Relaxed structures from a DFT study of the 180° domain wall on (10-10) in wurtzite Al0.833Ga0.167N

They can include metastable forms and reference structures, such as a clean host or a free molecule. Learned potentials proposed many of the starting structures, and made any amorphous part.

The alloy with the wall at one place (Al90Ga18N108), relaxed in r2SCAN+rVV10:
216
Lattice="10.0252 0 0 0 9.3442 0 0.018 1.5578 24.3427" pbc="T T T"
N 2.743 2.254 0.942
Al 4.662 2.259 0.95
N 7.783 2.285 0.933
Al 9.7 2.261 0.95
N 7.723 8.438 0.914
N 2.743 8.472 0.944
Al 4.669 8.471 0.95
N 2.778 5.363 0.986
Al 4.691 5.361 0.95
N 7.784 5.367 0.989
Al 9.699 5.358 0.958
Ga 9.71 8.471 0.96
N 0.28 0.73 1.843
Al 2.168 0.692 1.803
N 5.214 0.697 1.817
Ga 7.155 0.692 1.805
N 0.272 3.806 1.825
Al 2.159 3.806 1.808
N 5.282 3.802 1.819
Al 7.172 3.81 1.812
Al 2.176 6.92 1.825
N 5.271 6.918 1.822
Al 7.163 6.916 1.825
N 0.29 6.881 1.855
N 2.765 0.654 3.597
Al 4.654 0.687 3.618
N 7.804 0.656 3.636
Al 9.688 0.69 3.63
N 2.775 3.842 3.593
Al 4.668 3.816 3.614
N 7.787 3.844 3.597
Al 9.682 3.815 3.619
N 2.77 6.922 3.628
Al 4.669 6.915 3.618
N 7.782 6.921 3.62
Al 9.682 6.914 3.635
N 0.206 2.256 4.525
Ga 2.162 2.251 4.519
N 5.211 2.251 4.514
Ga 7.172 2.255 4.523
N 0.263 5.361 4.526
Al 2.167 5.367 4.511
N 5.278 5.364 4.514
Al 7.18 5.37 4.513
N 0.254 8.474 4.519
Al 2.153 8.472 4.505
N 5.293 8.476 4.466
Al 7.186 8.466 4.519
Al 4.67 2.261 6.322
Al 9.684 2.257 6.329
N 2.786 5.325 6.292
Al 4.685 5.352 6.311
N 7.774 5.355 6.307
Al 9.674 5.353 6.314
N 2.727 8.516 6.296
Ga 4.675 8.477 6.308
N 7.771 8.476 6.319
Al 9.674 8.482 6.314
N 2.776 2.248 6.366
N 7.795 2.259 6.36
N 0.247 0.692 7.213
Al 2.141 0.698 7.218
N 5.311 0.729 7.197
Al 7.199 0.695 7.215
N 0.266 3.811 7.221
Al 2.168 3.808 7.224
N 5.279 3.807 7.219
Al 7.18 3.812 7.222
N 0.199 6.917 7.214
Ga 2.15 6.911 7.213
N 5.288 6.883 7.237
Al 7.191 6.911 7.211
N 2.701 0.693 9.016
Ga 4.657 0.703 9.018
N 7.802 0.73 8.997
Al 9.698 0.695 9.017
N 2.772 3.812 9.014
Al 4.678 3.815 9.014
N 7.788 3.811 9.009
Al 9.69 3.812 9.015
Al 4.673 6.904 9.021
N 7.794 6.879 8.997
Al 9.686 6.913 9.021
N 2.777 6.916 9.05
N 0.259 2.257 9.917
Al 2.158 2.263 9.907
N 5.296 2.29 9.933
Al 7.193 2.262 9.908
N 0.272 5.362 9.914
Al 2.171 5.357 9.92
N 5.277 5.36 9.922
Al 7.181 5.351 9.907
N 5.239 8.444 9.934
N 0.254 8.473 9.913
Al 2.155 8.472 9.912
Ga 7.183 8.48 9.906
N 2.791 2.286 11.681
Al 4.69 2.259 11.716
N 7.779 2.254 11.704
Al 9.68 2.257 11.711
N 7.805 5.324 11.683
N 2.764 5.358 11.715
Al 4.669 5.356 11.713
Al 9.704 5.359 11.712
N 2.771 8.449 11.69
Al 4.664 8.479 11.724
N 7.81 8.512 11.738
Al 9.698 8.475 11.716
N 0.267 3.803 12.614
Al 2.166 3.805 12.598
N 5.285 3.812 12.61
Al 7.183 3.802 12.6
N 0.267 6.918 12.611
Al 2.166 6.916 12.597
N 5.224 6.917 12.613
Ga 7.171 6.908 12.601
N 0.216 10.042 12.609
Ga 2.159 10.045 12.602
N 5.273 10.037 12.609
Al 7.179 10.054 12.602
N 2.8 3.765 14.377
Al 4.688 3.803 14.408
N 7.786 3.804 14.395
Al 9.68 3.802 14.415
Al 4.664 6.92 14.419
N 7.822 6.881 14.429
Al 9.703 6.922 14.419
N 2.78 6.956 14.383
N 2.789 10.043 14.444
Al 4.672 10.043 14.414
Al 9.691 10.042 14.421
N 7.803 10.081 14.387
N 5.268 2.25 15.277
N 0.263 2.252 15.278
Al 2.184 2.25 15.281
Al 7.186 2.262 15.272
Al 7.19 5.346 15.277
N 0.212 5.358 15.291
Ga 2.199 5.356 15.268
N 5.263 5.362 15.272
N 0.265 8.484 15.28
Al 2.192 8.486 15.282
N 5.208 8.481 15.285
Ga 7.196 8.485 15.261
N 7.271 2.283 17.145
Al 5.356 2.25 17.165
Al 0.364 2.255 17.16
N 2.284 2.257 17.162
N 7.266 5.328 17.152
Al 0.356 5.358 17.166
N 2.268 5.356 17.208
Al 5.353 5.358 17.16
Al 0.377 8.481 17.165
N 2.292 8.481 17.165
Al 5.33 8.485 17.167
N 7.237 8.482 17.186
Al 2.886 3.799 18.033
N 4.772 3.805 18.039
Al 7.875 3.804 18.031
N 9.76 3.804 17.998
Al 2.861 6.923 18.038
N 4.745 6.916 18.001
Ga 7.9 6.908 18.033
N 9.843 6.924 18.039
Al 2.869 10.044 18.03
N 4.762 10.045 18.046
N 9.839 10.039 18.039
Ga 7.893 10.053 18.043
Ga 0.373 3.804 19.842
N 2.322 3.798 19.836
Al 5.377 3.799 19.843
N 7.284 3.804 19.835
Al 0.375 6.928 19.85
N 2.277 6.922 19.847
Ga 5.375 6.924 19.85
Al 0.376 10.034 19.847
N 2.273 10.046 19.834
Al 5.367 10.043 19.847
N 7.318 6.92 19.886
N 7.262 10.041 19.883
Al 2.885 2.244 20.736
N 4.783 2.251 20.744
Al 7.871 2.253 20.743
Al 2.876 5.36 20.726
Al 7.887 5.35 20.733
Al 2.862 8.49 20.723
Al 7.896 8.489 20.733
N 9.795 8.481 20.729
N 9.769 2.214 20.754
N 4.764 5.326 20.76
N 9.779 5.399 20.757
N 4.75 8.517 20.759
N 2.264 2.249 22.531
Al 0.372 2.252 22.54
N 7.269 2.256 22.541
N 2.252 5.322 22.508
N 7.266 5.319 22.513
Al 0.368 5.361 22.549
Al 5.381 5.35 22.549
Al 0.366 8.481 22.533
N 2.249 8.522 22.509
Al 5.377 8.491 22.545
N 7.262 8.518 22.505
Al 5.377 2.251 22.55
Al 2.861 3.797 23.401
N 4.78 3.804 23.413
Al 7.883 3.798 23.401
N 9.805 3.803 23.405
Ga 2.848 6.923 23.391
N 4.847 6.921 23.413
Ga 7.856 6.923 23.395
N 9.856 6.925 23.423
Al 2.861 10.045 23.404
N 4.781 10.04 23.412
Al 7.871 10.044 23.39
N 9.786 10.038 23.363
